Relaxed surfaces of Au2SnAl3 (R-3m)

Miller indices refer to the conventional cell with roughly a = 4.3 Å, c = 43.4 Å. A slab's termination, or an adsorbate's site, needn't be the most stable one. Unless it was free, the lattice is the bulk crystal's, which may come from another functional.

A (0001) slab (6 Al, 4 Au and 2 Sn atoms), relaxed in RPBE:
12
Lattice="4.3617 0 0 -2.1808 3.7773 0 0 0 27.4446" pbc="T T F"
Sn 0 0 7.21
Au 0 2.518 8.53
Al 2.181 1.259 9.286
Al 0 2.518 11.134
Au 2.181 1.259 11.954
Al 0 0 12.851
Al 2.181 1.259 14.594
Au 0 0 15.49
Al 0 2.518 16.31
Al 0 0 18.158
Au 0 2.518 18.914
Sn 2.181 1.259 20.234

A (0001) slab with O added as an adsorbate (18 Al, 12 Au, 1 O and 6 Sn atoms), relaxed in RPBE with the first 18 atoms held:
37
Lattice="0 7.5547 0 -6.5425 3.7773 0 0 0 27.4446" pbc="T T F"
Sn 0 0 5.96
Sn -2.181 3.777 5.96
Sn -4.362 7.555 5.96
Au -4.362 2.518 7.28
Au 0 2.518 7.28
Au -2.181 6.296 7.28
Al -2.181 1.259 8.036
Al -4.362 5.036 8.036
Al 0 5.036 8.036
Al -4.362 2.518 9.884
Al 0 2.518 9.884
Al -2.181 6.296 9.884
Au -2.181 1.259 10.704
Au -4.362 5.036 10.704
Au 0 5.036 10.704
Al 0 0 11.601
Al -2.181 3.777 11.601
Al -4.362 7.555 11.601
Al -0.012 5.054 13.343
Al -2.171 1.261 13.36
Al -4.376 5.039 13.353
Au -2.177 3.78 14.199
Au -4.379 7.569 14.21
Au -6.536 3.787 14.307
Al -4.35 2.537 15.021
Al -2.195 6.311 14.966
Al -0.005 2.538 15.069
Al -2.108 3.813 16.815
Al -4.516 7.741 16.853
Al -0.205 7.617 17.036
Au -2.519 6.319 17.508
Au -4.205 2.697 17.606
Au -6.526 6.36 17.727
O -6.379 10.358 18.472
Sn -2.277 8.816 19.024
Sn -4.423 5.082 19.226
Sn -0.772 4.874 19.372

A (0001) slab with O added as an adsorbate (18 Al, 12 Au, 1 O and 6 Sn atoms), relaxed in RPBE with the first 18 atoms held:
37
Lattice="0 7.5547 0 -6.5425 3.7773 0 0 0 27.4446" pbc="T T F"
Sn 0 0 5.96
Sn -2.181 3.777 5.96
Sn -4.362 7.555 5.96
Au -4.362 2.518 7.28
Au 0 2.518 7.28
Au -2.181 6.296 7.28
Al -2.181 1.259 8.036
Al -4.362 5.036 8.036
Al 0 5.036 8.036
Al -4.362 2.518 9.884
Al 0 2.518 9.884
Al -2.181 6.296 9.884
Au -2.181 1.259 10.704
Au -4.362 5.036 10.704
Au 0 5.036 10.704
Al 0 0 11.601
Al -2.181 3.777 11.601
Al -4.362 7.555 11.601
Al -4.388 5.032 13.347
Al -0.009 5.061 13.347
Al -2.168 1.252 13.362
Au -2.175 3.795 14.195
Au -4.374 7.541 14.195
Au -0.015 0.008 14.34
Al -4.348 2.51 14.924
Al -0.021 2.553 15.058
Al -2.221 6.296 15.058
Al -2.186 3.841 16.83
Al -4.419 7.528 16.83
Al -0.303 0.175 17.039
Au -4.207 2.429 17.452
Au -0.055 2.729 17.689
Au -2.391 6.238 17.689
O -6.003 3.466 18.589
Sn -2.264 1.307 19.058
Sn -4.637 5.194 19.291
Sn -0.274 5.196 19.291

A (0001) slab with O added as an adsorbate (18 Al, 12 Au, 1 O and 6 Sn atoms), relaxed in RPBE with the first 18 atoms held:
37
Lattice="0 7.5547 0 -6.5425 3.7773 0 0 0 27.4446" pbc="T T F"
Sn 0 0 5.96
Sn -2.181 3.777 5.96
Sn -4.362 7.555 5.96
Au -4.362 2.518 7.28
Au 0 2.518 7.28
Au -2.181 6.296 7.28
Al -2.181 1.259 8.036
Al -4.362 5.036 8.036
Al 0 5.036 8.036
Al -4.362 2.518 9.884
Al 0 2.518 9.884
Al -2.181 6.296 9.884
Au -2.181 1.259 10.704
Au -4.362 5.036 10.704
Au 0 5.036 10.704
Al 0 0 11.601
Al -2.181 3.777 11.601
Al -4.362 7.555 11.601
Al -2.173 1.255 13.348
Al -4.369 5.032 13.348
Al 0 5.045 13.348
Au -2.181 3.777 14.21
Au -4.362 7.555 14.21
Au 0 0 14.286
Al -4.349 2.511 15.001
Al 0 2.533 15.001
Al -2.194 6.288 15.001
Al -2.181 3.777 16.872
Al -4.362 7.555 16.872
Al 0 0 16.968
Au -4.255 2.457 17.578
Au 0 2.641 17.578
Au -2.287 6.234 17.578
O 0 0 18.815
Sn -2.094 1.209 19.137
Sn -4.448 4.986 19.137
Sn 0 5.136 19.137

A (0001) slab (18 Al, 12 Au and 6 Sn atoms), relaxed in RPBE with the first 18 atoms held:
36
Lattice="0 7.5547 0 -6.5425 3.7773 0 0 0 27.4446" pbc="T T F"
Sn 0 0 5.96
Sn -2.181 3.777 5.96
Sn -4.362 7.555 5.96
Au -4.362 2.518 7.28
Au 0 2.518 7.28
Au -2.181 6.296 7.28
Al -2.181 1.259 8.036
Al -4.362 5.036 8.036
Al 0 5.036 8.036
Al -4.362 2.518 9.884
Al 0 2.518 9.884
Al -2.181 6.296 9.884
Au -2.181 1.259 10.704
Au -4.362 5.036 10.704
Au 0 5.036 10.704
Al 0 0 11.601
Al -2.181 3.777 11.601
Al -4.362 7.555 11.601
Al -2.179 1.259 13.357
Al -4.36 5.036 13.357
Al -6.541 8.814 13.356
Au -6.541 3.777 14.237
Au -2.179 3.777 14.237
Au -4.36 7.555 14.238
Al -4.36 2.518 15.031
Al -6.541 6.295 15.031
Al -2.179 6.295 15.031
Al -6.54 3.777 16.894
Al -2.178 3.778 16.894
Al -4.359 7.555 16.894
Au -4.359 2.519 17.649
Au -6.539 6.296 17.648
Au -2.178 6.296 17.649
Sn -2.178 1.26 18.948
Sn -4.359 5.037 18.948
Sn -6.54 8.814 18.948
